Relaxed surfaces of BaO3 (Aea2)

Miller indices refer to the conventional cell with roughly a = 5.8 Å, b = 7.2 Å, c = 6.2 Å. A slab's termination, or an adsorbate's site, needn't be the most stable one. Unless it was free, the lattice is the bulk crystal's, which may come from another functional.

A (013) slab (12 Ba and 36 O atoms), relaxed in r2SCAN with the first 18 atoms held:
48
Lattice="5.8629 0 0 0 11.29 0 0 0 27.4627" pbc="T T F"
O 5.318 0.511 11.461
O 0.545 2.503 12.043
O 2.931 5.212 11.951
Ba 0 5.163 12.12
O 3.477 3.978 12.474
O 0 8.68 12.963
O 2.386 5.97 13.056
Ba 2.931 8.63 13.133
O 5.318 7.446 13.487
O 2.931 0.857 13.976
Ba 0 0.808 14.145
O 0.545 9.438 14.068
O 3.477 10.914 14.499
O 0 4.325 14.989
O 2.386 1.616 15.081
Ba 2.931 4.275 15.158
O 5.318 3.091 15.512
O 2.931 7.792 16.001
Ba 0.1 2.312 8.054
O 2.618 3.459 8.145
O 3.286 2.223 8.21
O 0.118 0.078 8.376
O 5.763 5.967 8.856
Ba 2.915 6.101 9.177
O 1.995 3.703 9.424
O 5.142 4.822 9.456
O 0.449 6.81 9.901
Ba 5.851 9.661 9.944
O 2.885 9.588 9.966
O 3.454 8.352 10.436
Ba 2.912 1.676 10.984
O 5.84 1.752 10.951
O 2.369 10.309 11.09
O 0.536 5.082 16.079
Ba 5.85 7.766 16.274
O 3.452 6.543 16.5
O 0.009 0.115 16.923
O 2.44 8.546 17.137
Ba 2.934 11.259 17.195
O 5.367 10.175 17.399
O 2.967 3.395 17.894
O 0.566 0.876 17.972
Ba 0.001 3.478 18.221
O 3.533 2.237 18.474
O 2.485 4.285 18.913
O 5.526 5.991 18.955
O 5.578 7.393 19.046
Ba 2.976 6.767 19.082

A (121) slab (16 Ba and 48 O atoms), relaxed in r2SCAN with the first 30 atoms held:
64
Lattice="8.6279 0 0 0.6599 11.234 0 0 0 28.4148" pbc="T T F"
O 2.769 1.614 12.049
O 2.517 0.199 12.216
O 6.831 0.199 12.216
O 0.777 4.249 12.255
Ba 2.977 5.908 12.293
Ba 7.291 5.908 12.293
O 6.162 8.265 12.918
O 4.17 10.9 13.124
O 1.107 8.878 13.433
O 7.083 0.279 13.638
O 0.855 7.463 13.599
O 5.169 7.463 13.599
Ba 0.655 1.937 13.676
Ba 4.969 1.937 13.676
O 3.84 4.295 14.301
O 1.848 6.93 14.507
O 7.413 4.908 14.816
O 2.847 3.493 14.982
O 7.161 3.493 14.982
O 5.421 7.543 15.022
Ba 3.307 9.201 15.059
Ba 7.621 9.201 15.059
O 1.518 0.325 15.684
O 8.154 2.96 15.89
O 5.091 0.937 16.199
O 3.099 3.573 16.405
Ba 0.985 5.231 16.443
Ba 5.299 5.231 16.443
O 1.185 10.756 16.365
O 5.499 10.756 16.365
O 0.744 1.258 8.49
O 1.711 11.149 8.455
O 2.882 10.895 9.136
Ba 3.119 2.199 9.522
O 7.445 8.77 9.645
O 5.104 0.879 9.704
Ba 7.099 2.128 9.666
O 7.52 7.418 9.704
O 1.732 4.427 10.186
O 8.679 6.99 10.292
Ba 1.295 9.432 10.814
Ba 5.158 9.792 10.784
O 0.672 3.915 10.88
O 5.153 4.998 10.882
O 5.194 3.631 11.213
O 3.298 8.166 11.18
O 8.021 0.597 11.55
O 6.42 3.35 11.933
O 8.648 7.615 17.021
O 6.477 10.233 17.301
O 3.574 8.118 17.412
Ba 7.258 1.29 17.694
O 3.219 6.726 17.671
O 1.421 10.896 17.795
Ba 3.227 1.18 17.935
O 7.727 6.876 17.88
O 5.501 3.139 18.156
O 4.12 6.232 18.662
O 5.362 2.166 19.149
Ba 5.658 8.428 19.144
Ba 1.73 8.617 19.109
O 8.039 7.17 19.253
O 3.843 10.337 19.551
O 3.745 9.343 20.566

A (102) slab (16 Ba and 48 O atoms), relaxed in r2SCAN with the first 24 atoms held:
64
Lattice="7.5789 0 0 0.6916 12.7027 0 0 0 26.9402" pbc="T T F"
O 4.236 2.297 11.59
O 0.793 8.648 11.59
Ba 2.441 5.433 11.746
Ba 6.576 11.784 11.746
O 2.966 2.788 12.078
O 7.101 9.14 12.078
O 4.799 1.422 12.596
O 1.355 7.773 12.596
O 0.647 0.351 12.983
O 4.782 6.702 12.983
Ba 6.43 3.487 13.138
Ba 2.987 9.838 13.138
O 4.501 5.369 13.47
O 1.057 11.721 13.47
O 0.22 1.3 13.988
O 4.355 7.651 13.988
O 1.193 4.756 14.375
O 5.328 11.107 14.375
Ba 2.841 1.54 14.531
Ba 6.976 7.892 14.531
O 7.501 5.247 14.863
O 4.058 11.599 14.863
O 1.755 3.881 15.381
O 5.89 10.232 15.381
O 7.806 7.674 8.467
O 3.318 1.779 8.606
O 7.248 8.928 8.564
Ba 5.347 2.771 8.804
O 3.999 5.86 8.944
Ba 2.214 9.233 8.914
O 8.062 12.225 8.886
O 6.663 0.536 9.517
O 3.291 6.918 9.536
O 1.012 11.378 9.863
O 4.525 5.049 9.98
Ba 1.829 1.09 10.23
O 7.774 4.421 10.264
Ba 5.983 7.398 10.349
O 4.359 10.746 10.265
O 7.484 3.086 10.621
O 4.127 9.393 10.709
O 7.387 5.288 11.326
O 3.919 11.639 11.291
O 5.345 2.754 15.759
O 1.794 9.014 15.881
Ba 7.542 12.313 16.118
O 4.908 1.471 16.217
Ba 3.434 5.861 16.408
O 1.366 7.758 16.448
O 5.002 3.704 16.756
O 1.361 10.06 16.779
O 1.236 1.534 17.033
O 5.909 7.07 17.114
O 1.821 0.235 17.232
Ba 3.988 10.492 17.319
Ba 7.66 4.018 17.379
O 4.902 7.977 17.649
O 2.384 4.306 18.204
O 6.489 6.311 18.192
O 5.748 12.241 18.194
Ba 3.477 2.184 18.445
Ba 7.395 8.727 18.46
O 6.361 11.005 18.461
O 2.558 12.591 18.593

A (102) slab (16 Ba and 48 O atoms), relaxed in r2SCAN with the first 24 atoms held:
64
Lattice="7.5789 0 0 0.6916 12.7027 0 0 0 26.9402" pbc="T T F"
O 4.236 2.297 11.59
O 0.793 8.648 11.59
Ba 2.441 5.433 11.746
Ba 6.576 11.784 11.746
O 2.966 2.788 12.078
O 7.101 9.14 12.078
O 4.799 1.422 12.596
O 1.355 7.773 12.596
O 0.647 0.351 12.983
O 4.782 6.702 12.983
Ba 6.43 3.487 13.138
Ba 2.987 9.838 13.138
O 4.501 5.369 13.47
O 1.057 11.721 13.47
O 0.22 1.3 13.988
O 4.355 7.651 13.988
O 1.193 4.756 14.375
O 5.328 11.107 14.375
Ba 2.841 1.54 14.531
Ba 6.976 7.892 14.531
O 7.501 5.247 14.863
O 4.058 11.599 14.863
O 1.755 3.881 15.381
O 5.89 10.232 15.381
O 7.794 7.631 8.44
O 7.226 8.882 8.513
O 3.301 1.771 8.579
Ba 5.324 2.76 8.789
Ba 2.182 9.213 8.918
O 8.04 12.226 8.9
O 3.45 5.611 9.186
O 6.667 0.553 9.541
O 3.362 6.972 9.555
O 4.531 5.052 9.912
O 1.02 11.389 9.874
Ba 1.827 1.09 10.233
O 7.721 4.471 10.253
Ba 5.981 7.399 10.342
O 4.349 10.726 10.259
O 7.461 3.128 10.585
O 4.106 9.38 10.713
O 3.923 11.63 11.281
O 7.383 5.306 11.353
O 5.329 2.78 15.751
O 1.798 9.001 15.881
Ba 7.549 12.317 16.128
O 4.923 1.487 16.21
Ba 3.429 5.861 16.403
O 1.364 7.75 16.453
O 5.001 3.717 16.767
O 1.359 10.052 16.769
O 1.225 1.542 17.015
O 5.91 7.071 17.116
O 1.831 0.249 17.209
Ba 3.979 10.494 17.316
Ba 7.656 4.018 17.377
O 4.907 7.984 17.646
O 2.378 4.308 18.213
O 6.485 6.313 18.195
O 5.756 12.239 18.177
Ba 3.462 2.171 18.432
Ba 7.397 8.73 18.462
O 6.363 11.005 18.462
O 2.532 12.587 18.57

A (012) slab (32 Ba and 96 O atoms), relaxed in r2SCAN with the first 48 atoms held:
128
Lattice="11.7258 0 0 0 15.7753 0 0 0 27.3959" pbc="T T F"
O 0.545 1.453 12.248
O 6.408 1.453 12.248
O 2.386 9.34 12.248
O 8.249 9.34 12.248
O 2.931 4.152 12.505
O 8.794 4.152 12.505
O 0 12.039 12.505
O 5.863 12.039 12.505
Ba 0 4.081 12.666
Ba 5.863 4.081 12.666
Ba 2.931 11.968 12.666
Ba 8.794 11.968 12.666
O 3.477 2.861 12.865
O 9.34 2.861 12.865
O 5.318 10.748 12.865
O 11.18 10.748 12.865
O 2.386 4.762 13.698
O 8.249 4.762 13.698
O 0.545 12.649 13.698
O 6.408 12.649 13.698
O 0 7.46 13.954
O 5.863 7.46 13.954
O 2.931 15.348 13.954
O 8.794 15.348 13.954
Ba 2.931 7.39 14.116
Ba 8.794 7.39 14.116
Ba 0 15.277 14.116
Ba 5.863 15.277 14.116
O 5.318 6.17 14.315
O 11.18 6.17 14.315
O 3.477 14.057 14.315
O 9.34 14.057 14.315
O 2.386 0.183 15.147
O 8.249 0.183 15.147
O 0.545 8.07 15.147
O 6.408 8.07 15.147
O 0 2.882 15.404
O 5.863 2.882 15.404
O 2.931 10.769 15.404
O 8.794 10.769 15.404
Ba 2.931 2.811 15.565
Ba 8.794 2.811 15.565
Ba 0 10.698 15.565
Ba 5.863 10.698 15.565
O 5.318 1.591 15.764
O 11.18 1.591 15.764
O 3.477 9.479 15.764
O 9.34 9.479 15.764
O 3.284 1.668 7.968
O 11.373 9.556 7.968
Ba 0.172 1.791 8.161
Ba 2.759 9.678 8.161
O 2.663 7.472 8.36
O 0.268 15.36 8.36
O 9.108 1.626 8.467
O 8.448 2.882 8.529
O 5.549 9.513 8.467
O 6.209 10.769 8.529
O 3.999 0.607 8.624
Ba 5.721 2.478 8.647
O 10.658 8.495 8.624
Ba 8.937 10.366 8.647
O 2.848 2.631 8.999
O 0.084 10.519 8.999
O 11.703 5.08 9.51
O 2.954 12.968 9.51
Ba 2.723 5.544 9.611
Ba 0.208 13.432 9.611
O 6.112 5.72 9.737
O 8.545 13.608 9.737
O 7.915 3.061 9.879
Ba 9.086 5.402 9.908
O 6.742 10.948 9.879
Ba 5.571 13.29 9.908
O 11.256 3.791 9.988
O 5.226 4.612 10.006
O 3.401 11.678 9.988
O 9.431 12.499 10.006
O 0.2 5.915 10.68
O 2.731 13.803 10.68
O 6.753 6.109 10.962
O 7.904 13.996 10.962
Ba 2.824 0.743 11.068
Ba 8.845 0.788 11.118
O 11.699 0.833 11.079
O 5.828 0.895 11.06
Ba 0.108 8.631 11.068
O 2.958 8.72 11.079
Ba 5.812 8.676 11.118
O 8.829 8.783 11.06
O 9.47 7.542 11.418
O 5.187 15.43 11.418
O 3.427 7.407 11.461
O 11.23 15.294 11.461
O 0.499 3.514 16.612
O 6.396 3.464 16.608
O 2.432 11.401 16.612
O 8.262 11.352 16.608
O 8.845 6.385 16.684
O 5.812 14.273 16.684
O 3.084 6.034 16.813
O 11.574 13.922 16.813
O 9.217 5.035 16.978
Ba 6.118 6.125 17.038
O 5.44 12.923 16.978
Ba 8.539 14.013 17.038
Ba 11.554 6.302 17.118
Ba 3.103 14.19 17.118
O 3.749 4.865 17.194
O 10.909 12.752 17.194
O 2.935 1.137 17.642
O 11.722 9.025 17.642
O 2.401 6.618 17.891
O 8.512 7.068 17.912
O 0.531 14.506 17.891
O 6.145 14.956 17.912
Ba 0.442 1.315 18.328
O 8.903 1.396 18.26
Ba 2.489 9.203 18.328
O 5.754 9.284 18.26
O 9.677 0.25 18.42
Ba 5.379 1.551 18.442
O 4.98 8.137 18.42
Ba 9.278 9.438 18.442
O 2.916 0.554 18.993
O 0.016 8.442 18.993
O 7.985 1.555 19.233
O 6.672 9.443 19.233

A (012) slab (32 Ba and 96 O atoms), relaxed in r2SCAN with the first 48 atoms held:
128
Lattice="11.7258 0 0 0 15.7753 0 0 0 27.3959" pbc="T T F"
O 0.545 1.453 12.248
O 6.408 1.453 12.248
O 2.386 9.34 12.248
O 8.249 9.34 12.248
O 2.931 4.152 12.505
O 8.794 4.152 12.505
O 0 12.039 12.505
O 5.863 12.039 12.505
Ba 0 4.081 12.666
Ba 5.863 4.081 12.666
Ba 2.931 11.968 12.666
Ba 8.794 11.968 12.666
O 3.477 2.861 12.865
O 9.34 2.861 12.865
O 5.318 10.748 12.865
O 11.18 10.748 12.865
O 2.386 4.762 13.698
O 8.249 4.762 13.698
O 0.545 12.649 13.698
O 6.408 12.649 13.698
O 0 7.46 13.954
O 5.863 7.46 13.954
O 2.931 15.348 13.954
O 8.794 15.348 13.954
Ba 2.931 7.39 14.116
Ba 8.794 7.39 14.116
Ba 0 15.277 14.116
Ba 5.863 15.277 14.116
O 5.318 6.17 14.315
O 11.18 6.17 14.315
O 3.477 14.057 14.315
O 9.34 14.057 14.315
O 2.386 0.183 15.147
O 8.249 0.183 15.147
O 0.545 8.07 15.147
O 6.408 8.07 15.147
O 0 2.882 15.404
O 5.863 2.882 15.404
O 2.931 10.769 15.404
O 8.794 10.769 15.404
Ba 2.931 2.811 15.565
Ba 8.794 2.811 15.565
Ba 0 10.698 15.565
Ba 5.863 10.698 15.565
O 5.318 1.591 15.764
O 11.18 1.591 15.764
O 3.477 9.479 15.764
O 9.34 9.479 15.764
O 3.281 1.658 7.973
O 11.377 9.545 7.973
Ba 0.17 1.783 8.164
Ba 2.761 9.671 8.164
O 2.682 7.462 8.348
O 0.249 15.349 8.348
O 9.107 1.625 8.47
O 8.446 2.879 8.531
O 5.55 9.512 8.47
O 6.212 10.767 8.531
O 3.996 0.598 8.63
Ba 5.72 2.472 8.647
O 10.661 8.486 8.63
Ba 8.937 10.36 8.647
O 2.847 2.623 9.002
O 0.084 10.511 9.002
O 11.702 5.08 9.509
O 2.956 12.968 9.509
Ba 2.72 5.54 9.612
Ba 0.211 13.428 9.612
O 6.109 5.712 9.73
O 8.548 13.599 9.73
O 7.912 3.058 9.881
Ba 9.085 5.399 9.908
O 6.746 10.945 9.881
Ba 5.572 13.286 9.908
O 11.257 3.79 9.986
O 5.222 4.605 10.003
O 3.401 11.677 9.986
O 9.435 12.493 10.003
O 0.197 5.915 10.678
O 2.734 13.802 10.678
O 6.747 6.107 10.952
O 7.911 13.995 10.952
Ba 2.829 0.744 11.079
Ba 8.848 0.788 11.122
O 11.703 0.831 11.077
O 5.83 0.893 11.06
Ba 0.103 8.632 11.079
O 2.954 8.719 11.077
Ba 5.809 8.675 11.122
O 8.827 8.781 11.06
O 9.466 7.538 11.418
O 5.192 15.426 11.418
O 3.422 7.405 11.458
O 11.235 15.292 11.458
O 0.495 3.511 16.615
O 6.405 3.464 16.605
O 2.437 11.399 16.615
O 8.252 11.351 16.605
O 8.828 6.378 16.69
O 5.829 14.265 16.69
O 3.096 5.959 16.756
O 11.561 13.847 16.756
O 9.222 5.037 16.986
Ba 6.083 6.138 17.045
O 5.436 12.925 16.986
Ba 8.574 14.025 17.045
Ba 11.562 6.292 17.11
Ba 3.095 14.18 17.11
O 3.757 4.819 17.234
O 10.901 12.706 17.234
O 2.926 1.148 17.65
O 0.006 9.035 17.65
O 2.417 6.636 17.792
O 0.514 14.523 17.792
O 8.488 7.064 17.915
O 6.169 14.952 17.915
Ba 0.407 1.287 18.315
O 8.781 1.451 18.275
Ba 2.524 9.175 18.315
O 5.876 9.338 18.275
Ba 5.386 1.552 18.435
Ba 9.272 9.44 18.435
O 9.599 0.338 18.471
O 5.058 8.226 18.471
O 2.904 0.527 18.975
O 0.027 8.415 18.975
O 7.954 1.685 19.311
O 6.703 9.573 19.311

A (100) slab (6 Ba and 18 O atoms), relaxed in r2SCAN+rVV10:
24
Lattice="4.7892 0 0 -0.6921 4.7389 0 0 0 31.2737" pbc="T T F"
O 0.561 4.59 8.07
O 3.964 4.643 8.443
Ba 2.005 2.406 8.466
O 4.376 1.252 8.916
O 1.682 3.483 10.799
O 1.971 2.161 11.32
Ba -0.68 4.735 11.268
O 3.312 2.167 11.85
O 0.525 4.539 13.658
Ba 2.048 2.364 14.197
O 3.965 4.588 14.176
O 4.422 1.173 14.708
O 1.681 3.543 16.565
O 1.916 2.218 17.098
Ba 4.097 4.733 17.077
O 3.266 2.17 17.615
O 0.571 4.537 19.424
Ba 2.061 2.365 20.006
O 4.019 4.53 19.954
O 4.422 1.113 20.474
O 1.636 3.621 22.358
Ba 4.746 0.037 22.807
O 1.915 2.274 22.83
O 3.301 2.22 23.204

A (010) slab (8 Ba and 24 O atoms), relaxed in r2SCAN+rVV10:
32
Lattice="5.7783 0 0 0 6.2645 0 0 0 28.7737" pbc="T T F"
O 3.328 2.452 8.011
O 5.34 5.584 8.011
Ba 5.776 3.074 8.969
Ba 2.891 6.207 8.969
O 0.02 0.115 9.12
O 2.87 3.248 9.12
O 2.294 2.349 10.114
O 0.595 5.481 10.114
O 5.226 2.524 11.493
O 3.442 5.656 11.493
O 2.899 0.261 12.514
O 5.769 3.393 12.514
Ba 0.001 0.06 12.588
Ba 2.888 3.193 12.588
O 0.474 2.569 13.599
O 2.415 5.702 13.599
O 3.363 2.569 15.175
O 5.304 5.702 15.175
Ba 2.89 0.06 16.186
Ba 5.777 3.193 16.186
O 0.01 0.261 16.26
O 2.88 3.393 16.26
O 2.337 2.524 17.28
O 0.552 5.656 17.28
O 5.183 2.349 18.66
O 3.484 5.481 18.66
O 2.909 0.115 19.654
O 5.759 3.248 19.654
Ba 2.887 3.074 19.804
Ba 0.002 6.207 19.804
O 0.439 2.452 20.762
O 2.45 5.584 20.762

A (120) slab (16 Ba and 48 O atoms), relaxed in r2SCAN+rVV10 with the first 28 atoms held:
64
Lattice="7.505 0 0 -2.276 11.3856 0 0 0 28.0779" pbc="T T F"
O 2.413 1.617 11.886
O 5.027 7.31 11.886
O 5.37 0.259 12.134
O 0.479 5.951 12.134
O 1.863 2.802 12.504
Ba 3.087 5.468 12.504
O 4.477 8.495 12.504
Ba -1.803 11.161 12.504
O 5.153 3.805 12.874
O 0.263 9.498 12.874
O 0.605 2.447 13.123
O 3.22 8.14 13.123
Ba 4.004 1.6 14.039
O 5.395 4.627 14.039
Ba -0.886 7.293 14.039
O 0.504 10.32 14.039
O 1.971 5.266 14.955
O 4.586 10.959 14.955
O 4.928 3.908 15.204
O 0.038 9.601 15.204
O 6.312 0.759 15.574
Ba 0.031 3.425 15.574
O 1.421 6.452 15.574
Ba 2.646 9.118 15.574
O 2.097 1.762 15.944
O 4.711 7.455 15.944
O 5.054 0.404 16.192
O 0.164 6.096 16.192
O 5.108 9.392 8.292
Ba 6.554 0.64 8.382
O 5.438 3.2 8.605
O 4.747 4.457 8.698
O 0.508 8.927 8.655
O -0.336 9.944 9.023
O 0.642 1.838 9.425
Ba -1.382 7.082 9.529
O 4.567 9.396 9.512
Ba 2.951 2.57 9.56
O 0.879 5.604 9.845
O 4.443 0.377 9.955
O 4.626 4.833 10.109
O -0.72 9.811 10.297
O 5.265 1.07 10.938
Ba -0.536 3.528 10.932
O 0.993 6.562 10.912
Ba 2.097 9.311 10.997
O 2.491 2.497 17.096
Ba 3.54 5.228 17.138
O 5.087 8.184 17.123
Ba -1.473 10.942 17.407
O 1.418 8.632 17.835
O 7.002 2.453 17.932
O 2.338 1.734 18.242
O 4.597 7.45 18.268
O -0.56 3.769 18.38
O 5.601 4.201 18.5
O 0.964 9.852 18.479
Ba 4.863 1.216 18.692
Ba -0.353 6.763 18.664
O 4.014 10.708 18.994
O 2.151 5.95 19.216
O -0.113 9.52 19.348
Ba 3.015 8.758 19.868
O 1.649 6.481 20.372

A (120) slab (16 Ba and 48 O atoms), relaxed in r2SCAN+rVV10 with the first 28 atoms held:
64
Lattice="7.505 0 0 -2.276 11.3856 0 0 0 28.0779" pbc="T T F"
O 2.413 1.617 11.886
O 5.027 7.31 11.886
O 5.37 0.259 12.134
O 0.479 5.951 12.134
O 1.863 2.802 12.504
Ba 3.087 5.468 12.504
O 4.477 8.495 12.504
Ba -1.803 11.161 12.504
O 5.153 3.805 12.874
O 0.263 9.498 12.874
O 0.605 2.447 13.123
O 3.22 8.14 13.123
Ba 4.004 1.6 14.039
O 5.395 4.627 14.039
Ba -0.886 7.293 14.039
O 0.504 10.32 14.039
O 1.971 5.266 14.955
O 4.586 10.959 14.955
O 4.928 3.908 15.204
O 0.038 9.601 15.204
O 6.312 0.759 15.574
Ba 0.031 3.425 15.574
O 1.421 6.452 15.574
Ba 2.646 9.118 15.574
O 2.097 1.762 15.944
O 4.711 7.455 15.944
O 5.054 0.404 16.192
O 0.164 6.096 16.192
O 5.082 9.367 8.288
Ba 6.564 0.598 8.395
O 5.434 3.194 8.602
O 0.53 8.939 8.65
O 4.766 4.453 8.685
O -0.323 9.949 9.02
O 0.639 1.844 9.422
Ba -1.373 7.121 9.531
O 4.535 9.388 9.513
Ba 2.943 2.565 9.558
O 0.879 5.602 9.846
O 4.443 0.387 9.957
O 4.631 4.834 10.088
O -0.692 9.816 10.306
O 5.271 1.072 10.94
Ba -0.538 3.534 10.934
O 0.998 6.559 10.911
Ba 2.098 9.312 10.992
O 2.5 2.503 17.089
Ba 3.559 5.217 17.138
O 5.106 8.174 17.12
Ba -1.485 10.964 17.406
O 6.987 2.39 17.895
O 1.445 8.644 17.862
O 2.342 1.748 18.243
O 4.627 7.434 18.265
O -0.51 3.682 18.425
O 5.683 4.224 18.42
O 0.964 9.847 18.512
Ba 4.858 1.202 18.696
Ba -0.325 6.746 18.66
O 4.014 10.7 18.992
O 2.194 5.953 19.24
O -0.136 9.503 19.335
Ba 3.067 8.728 19.877
O 1.651 6.473 20.385

A (031) slab (20 Ba and 60 O atoms), relaxed in r2SCAN+rVV10 with the first 26 atoms held:
80
Lattice="10.071 0 0 0 11.5566 0 0 0 27.2282" pbc="T T F"
O 5.842 2.375 11.73
O 5.842 8.153 11.73
O 7.011 2.889 12.407
O 7.011 8.667 12.407
Ba 6.826 0 12.479
Ba 6.826 5.778 12.479
O 9.521 5.264 12.567
O 9.521 11.043 12.567
O 2.919 0.514 12.857
O 2.919 6.292 12.857
O 4.089 0 13.534
O 4.089 5.778 13.534
Ba 3.904 2.889 13.605
Ba 3.904 8.667 13.605
O 6.599 3.403 13.694
O 6.599 9.181 13.694
O 10.067 2.375 13.984
O 10.067 8.153 13.984
Ba 0.981 0 14.732
O 1.166 2.889 14.661
Ba 0.981 5.778 14.732
O 1.166 8.667 14.661
O 3.676 5.264 14.821
O 3.676 11.043 14.821
O 7.145 0.514 15.111
O 7.145 6.292 15.111
O 7.657 8.167 7.774
Ba 8.669 5.657 8.206
O 4.619 0.239 8.493
O 4.619 6.309 8.458
O 0.598 4.734 8.987
O 8.091 8.473 9.029
O 7.753 3.629 9.137
Ba 5.497 8.774 9.13
Ba 5.571 2.821 9.152
O 5.655 5.857 9.293
O 1.747 8.557 9.424
O 5.683 11.5 9.38
O 2 2.365 9.528
Ba 2.451 5.884 10.128
Ba 2.537 11.423 10.238
O 2.919 2.873 10.424
O 5.11 5.18 10.414
O 2.819 8.711 10.358
O 8.861 0.326 10.515
O 5.111 10.957 10.599
O 8.79 6.412 10.715
Ba 9.622 3.065 10.76
Ba 9.661 8.83 11.195
O 9.975 0.08 11.346
O 9.942 6.001 11.447
O 2.272 3.481 11.515
O 2.253 9.168 11.61
O 8.254 5.735 15.807
O 8.229 0 15.894
O 0.725 3.389 15.917
O 0.768 9.121 15.949
Ba 8.119 2.873 15.958
O 3.936 2.336 16.205
O 4.146 8.143 16.236
Ba 8.237 8.618 16.278
O 5.177 2.859 16.752
O 5.275 8.696 16.923
Ba 5.046 0.05 16.968
Ba 5.035 5.738 17.031
O 7.834 5.329 17.09
O 2.203 5.771 17.229
O 7.695 11.163 17.174
O 1.39 0.608 17.399
O 2.409 11.325 17.918
Ba 2.097 3.243 18.111
O 4.938 3.221 18.109
Ba 2.023 8.362 18.171
O 4.859 9.216 18.163
O 9.363 2.435 18.326
O 9.679 9.049 18.325
O 2.787 5.822 18.542
Ba 9.499 11.284 19.126
O 2.13 10.95 19.229
O 10.024 2.351 19.496

A (120) slab (8 Ba and 24 O atoms), relaxed in r2SCAN+rVV10 with the first 12 atoms held:
32
Lattice="6.2645 0 0 -3.1322 6.8201 0 0 0 28.3266" pbc="T T F"
Ba 0.007 5.942 12.134
O 2.94 5.942 12.134
O 3.788 2.564 13.05
O -2.476 5.819 13.299
Ba 0.007 1.57 13.669
O 2.94 1.57 13.669
O 0.656 4.141 14.039
O 3.788 0.575 14.288
O -0.192 4.018 15.204
Ba 3.139 4.018 15.204
O 0.656 0.64 16.12
O 0.656 3.894 16.368
O 4.015 2.28 8.411
O 3.191 1.309 9.096
Ba 0.047 1.291 9.229
O 0.544 4.232 9.985
O 3.921 0.897 10.304
Ba 3.209 3.496 10.634
O -0.115 3.349 10.902
O -2.492 6.113 10.951
O 0.874 2.377 11.367
O 2.897 6.516 16.747
Ba 0.013 6.446 16.856
O 3.797 2.243 17.05
O 3.688 5.606 17.561
O 2.934 2.069 18.207
Ba 0.012 2.161 18.254
O 0.625 4.866 18.966
O 3.769 1.818 19.35
Ba 3.089 4.261 19.779
O -0.063 4.168 20.051
O 0.855 3.172 20.553

A (120) slab (16 Ba and 48 O atoms), relaxed in r2SCAN+rVV10 with the first 28 atoms held:
64
Lattice="6.2645 0 0 0 13.6403 0 0 0 28.0779" pbc="T T F"
O 3.788 1.518 11.886
O 0.656 8.338 11.886
O 3.788 4.772 12.134
O 0.656 11.592 12.134
Ba 0.007 0.523 12.504
O 2.94 0.523 12.504
Ba 3.139 7.343 12.504
O 6.073 7.343 12.504
O 0.656 3.095 12.874
O 3.788 9.915 12.874
O 0.656 6.349 13.123
O 3.788 13.169 13.123
Ba 3.139 2.971 14.039
O 6.073 2.971 14.039
Ba 0.007 9.791 14.039
O 2.94 9.791 14.039
O 3.788 6.413 14.955
O 0.656 13.234 14.955
O 0.656 2.847 15.204
O 3.788 9.668 15.204
Ba 0.007 5.419 15.574
O 2.94 5.419 15.574
Ba 3.139 12.239 15.574
O 6.073 12.239 15.574
O 3.788 1.17 15.944
O 0.656 7.99 15.944
O 3.788 4.424 16.192
O 0.656 11.244 16.192
Ba 6.11 13.633 8.222
O 1.845 7.424 8.384
O 0.498 2.987 8.767
O 3.947 13.578 8.967
O 3.684 9.808 9.069
O 1.239 6.656 9.253
Ba 3.208 2.3 9.45
Ba 0.149 9.083 9.484
O 3.175 8.685 9.699
O 6.184 2.155 9.78
O 3.953 4.785 9.816
O 0.647 11.664 9.767
O 4.169 7.84 10.1
O 0.937 1.178 10.192
Ba 3.197 11.933 10.818
O 3.045 4.801 10.891
Ba 0.101 4.852 10.893
O 6.076 11.597 10.97
O 2.944 1.165 17.108
Ba 3.233 7.91 17.185
O 6.177 7.961 17.187
Ba 0.065 0.829 17.26
O 4.07 11.585 17.886
O 1.037 4.922 17.978
O 3.779 1.099 18.311
O 0.821 7.977 18.262
O 3.052 10.607 18.298
O 0.043 4.078 18.379
Ba 3.281 3.68 18.594
Ba 0.075 10.463 18.627
O 4.371 6.106 18.825
O 0.552 2.954 19.008
O 0.814 12.825 19.111
O 3.63 9.775 19.311
O 4.977 5.338 19.693
Ba 2.978 12.77 19.856

A (010) slab (12 Ba and 36 O atoms), relaxed in r2SCAN+rVV10 with the first 16 atoms held:
48
Lattice="5.7783 0 0 0 6.2645 0 0 0 36.0195" pbc="T T F"
O 3.403 2.476 15.146
O 5.264 5.608 15.146
O 0 0.192 16.198
Ba 0 3.126 16.198
O 2.889 3.324 16.198
Ba 2.889 6.258 16.198
O 2.375 2.476 17.251
O 0.514 5.608 17.251
O 5.264 2.476 18.769
O 3.403 5.608 18.769
O 2.889 0.192 19.821
Ba 2.889 3.126 19.821
O 0 3.324 19.821
Ba 0 6.258 19.821
O 0.514 2.476 20.874
O 2.375 5.608 20.874
O 3.331 2.404 8.011
O 5.336 5.536 8.011
Ba 5.775 3.028 8.973
Ba 2.893 6.16 8.973
O 0.018 0.068 9.117
O 2.871 3.201 9.117
O 2.297 2.303 10.113
O 0.592 5.435 10.113
O 5.238 2.493 11.503
O 3.429 5.625 11.503
O 2.893 0.222 12.535
O 5.774 3.354 12.535
Ba 0.001 0.022 12.583
Ba 2.888 3.154 12.583
O 0.489 2.522 13.609
O 2.4 5.654 13.609
O 3.378 2.522 22.41
O 5.289 5.654 22.41
Ba 2.89 0.022 23.437
Ba 5.778 3.154 23.437
O 0.004 0.222 23.484
O 2.885 3.354 23.484
O 2.349 2.493 24.516
O 0.54 5.625 24.516
O 5.186 2.303 25.906
O 3.481 5.435 25.906
O 2.907 0.068 26.902
O 5.76 3.201 26.902
Ba 2.885 3.028 27.047
Ba 0.004 6.16 27.047
O 0.442 2.404 28.008
O 2.447 5.536 28.008
